Relaxed structures: I41/amd Sn(110) on Pa-3 PdAs2(110)

8 cells of Sn(110) on 2 of PdAs2(110), with [1-1-1] along [1-10]; the film is strained by +1.2% and −4.0% in the plane and +1.4% along its normal. The learned potential PET-MAD placed the film on the substrate, for up to three pairs of terminations. DFT then relaxed up to 6 Å on each side of the interface, with the rest of the substrate held and the rest of the film rigid, and the same atoms of each slab alone.

The interface (As48Pd24Sn48), relaxed in r2SCAN+rVV10:
120
Lattice="0 8.4995 0 -12.0201 0 0 0 0 38.4" pbc="T T F"
As -6.762 7.328 7.022
As -0.752 7.328 7.022
As -11.295 3.03 7.767
As -5.285 3.03 7.767
As -6.829 1.123 8.036
As -0.819 1.123 8.036
Pd -8.903 6.635 8.037
Pd -2.893 6.635 8.037
Pd -9.095 2.118 8.059
Pd -3.084 2.118 8.059
As -8.303 4.354 8.834
As -2.293 4.354 8.834
As -11.28 6.436 8.769
As -5.27 6.436 8.769
Pd -6.013 4.247 9.908
Pd -0.003 4.247 9.908
Pd -12.016 0.003 10.148
Pd -6.006 0.003 10.148
As -9.765 0.973 10.056
As -3.756 0.973 10.056
As -8.299 7.569 10.161
As -2.288 7.569 10.161
As -9.675 4.263 10.882
As -3.665 4.263 10.882
As -6.702 2.176 11.165
As -0.692 2.176 11.165
Pd -9.011 2.15 12.142
Pd -3.002 2.15 12.142
As -6.708 5.335 12.116
As -0.698 5.335 12.116
Pd -9.02 6.343 12.175
Pd -3.01 6.343 12.175
As -11.324 7.303 12.188
As -5.314 7.303 12.188
As -11.321 2.125 13.153
As -5.311 2.125 13.153
As -8.316 0 13.301
As -2.306 0 13.301
As -8.314 3.242 14.263
As -2.312 3.243 14.303
Pd -6.011 4.237 14.272
Pd -0.01 4.238 14.272
As -9.727 5.19 14.259
As -3.703 5.215 14.307
Pd -6.003 8.481 14.284
Pd -0.009 8.485 14.294
As -9.734 8.471 15.248
As -3.702 8.498 15.28
As -6.686 6.344 15.425
As -0.692 6.367 15.445
Pd -9.018 6.332 16.347
As -6.708 1.143 16.391
Pd -9.028 2.088 16.358
Pd -3.025 2.133 16.445
As -11.343 3.106 16.391
As -5.331 3.118 16.407
Pd -3 6.365 16.437
As -0.71 1.142 16.466
As -5.286 6.307 17.43
As -11.279 6.399 17.412
As -8.399 4.197 17.579
As -2.351 4.239 17.663
As -8.256 7.474 18.39
As -9.586 0.978 18.517
Pd -6.11 4.178 18.544
Pd -0.015 4.294 18.489
As -2.218 7.607 18.537
Pd -6.01 8.442 18.498
Pd -11.922 0.03 18.626
As -3.747 0.973 18.573
As -9.843 3.951 19.55
As -3.882 4.304 19.594
Sn -7.294 1.942 19.801
Sn -0.401 2.21 20.144
Sn -9.103 6.282 20.619
Sn -0.335 5.416 20.923
Sn -3.123 6.583 20.858
Sn -3.203 2.138 21.001
Sn -6.713 4.761 21.121
Sn -5.859 7.714 21.082
Sn -11.441 8.159 21.381
Sn -8.06 2.52 22.71
Sn -11.032 3.338 22.812
Sn -5.27 1.322 23.064
Sn -2.189 4.415 23.181
Sn -9.022 7.873 23.195
Sn -1.877 8.488 23.182
Sn -5.172 5.371 23.502
Sn -10.137 5.514 24.809
Sn -1.04 2.213 24.938
Sn -1.012 6.347 25.092
Sn -4.064 7.551 25.066
Sn -10.225 1.131 25.226
Sn -4.175 3.118 25.188
Sn -7.377 4.257 25.177
Sn -6.985 0.002 25.269
Sn -0.969 0.016 27.248
Sn -3.974 1.078 27.248
Sn -6.979 2.141 27.248
Sn -9.984 3.203 27.248
Sn -0.969 4.266 27.248
Sn -3.974 5.328 27.248
Sn -6.979 6.391 27.248
Sn -9.984 7.453 27.248
Sn -8.472 0.54 29.355
Sn -11.477 1.603 29.355
Sn -2.462 2.665 29.355
Sn -5.467 3.728 29.355
Sn -8.472 4.79 29.355
Sn -11.477 5.853 29.355
Sn -2.462 6.915 29.355
Sn -5.467 7.977 29.355
Sn -2.473 0.54 31.422
Sn -5.478 1.602 31.422
Sn -8.483 2.665 31.422
Sn -11.488 3.727 31.422
Sn -2.473 4.79 31.422
Sn -5.478 5.852 31.422
Sn -8.483 6.915 31.422
Sn -11.488 7.977 31.422

The strained slab of I41/amd Sn(110) alone (Sn48), relaxed in r2SCAN+rVV10:
48
Lattice="0 8.4995 0 -12.0201 0 0 0 0 24" pbc="T T F"
Sn -8.947 0.355 6.8
Sn -11.952 1.418 6.8
Sn -2.937 2.48 6.8
Sn -5.942 3.542 6.8
Sn -8.947 4.605 6.8
Sn -11.952 5.667 6.8
Sn -2.937 6.73 6.8
Sn -5.942 7.792 6.8
Sn -2.153 0.273 8.779
Sn -5.158 1.336 8.779
Sn -8.163 2.398 8.779
Sn -11.168 3.46 8.779
Sn -2.153 4.523 8.779
Sn -5.158 5.585 8.779
Sn -8.163 6.647 8.779
Sn -11.168 7.71 8.779
Sn -7.202 0.048 10.909
Sn -10.208 1.111 10.909
Sn -1.192 2.173 10.909
Sn -4.198 3.236 10.909
Sn -7.203 4.298 10.909
Sn -10.208 5.361 10.909
Sn -1.192 6.423 10.909
Sn -4.198 7.485 10.909
Sn -0.831 0.009 13.032
Sn -3.836 1.071 13.032
Sn -6.841 2.133 13.032
Sn -9.846 3.196 13.032
Sn -0.831 4.258 13.032
Sn -3.836 5.321 13.032
Sn -6.841 6.383 13.032
Sn -9.846 7.446 13.032
Sn -8.333 0.533 15.139
Sn -11.338 1.595 15.139
Sn -2.323 2.658 15.139
Sn -5.328 3.72 15.139
Sn -8.333 4.782 15.139
Sn -11.338 5.845 15.139
Sn -2.323 6.907 15.139
Sn -5.328 7.97 15.139
Sn -2.335 0.532 17.206
Sn -5.34 1.595 17.206
Sn -8.345 2.657 17.206
Sn -11.35 3.72 17.206
Sn -2.335 4.782 17.206
Sn -5.34 5.845 17.206
Sn -8.345 6.907 17.206
Sn -11.35 7.969 17.206
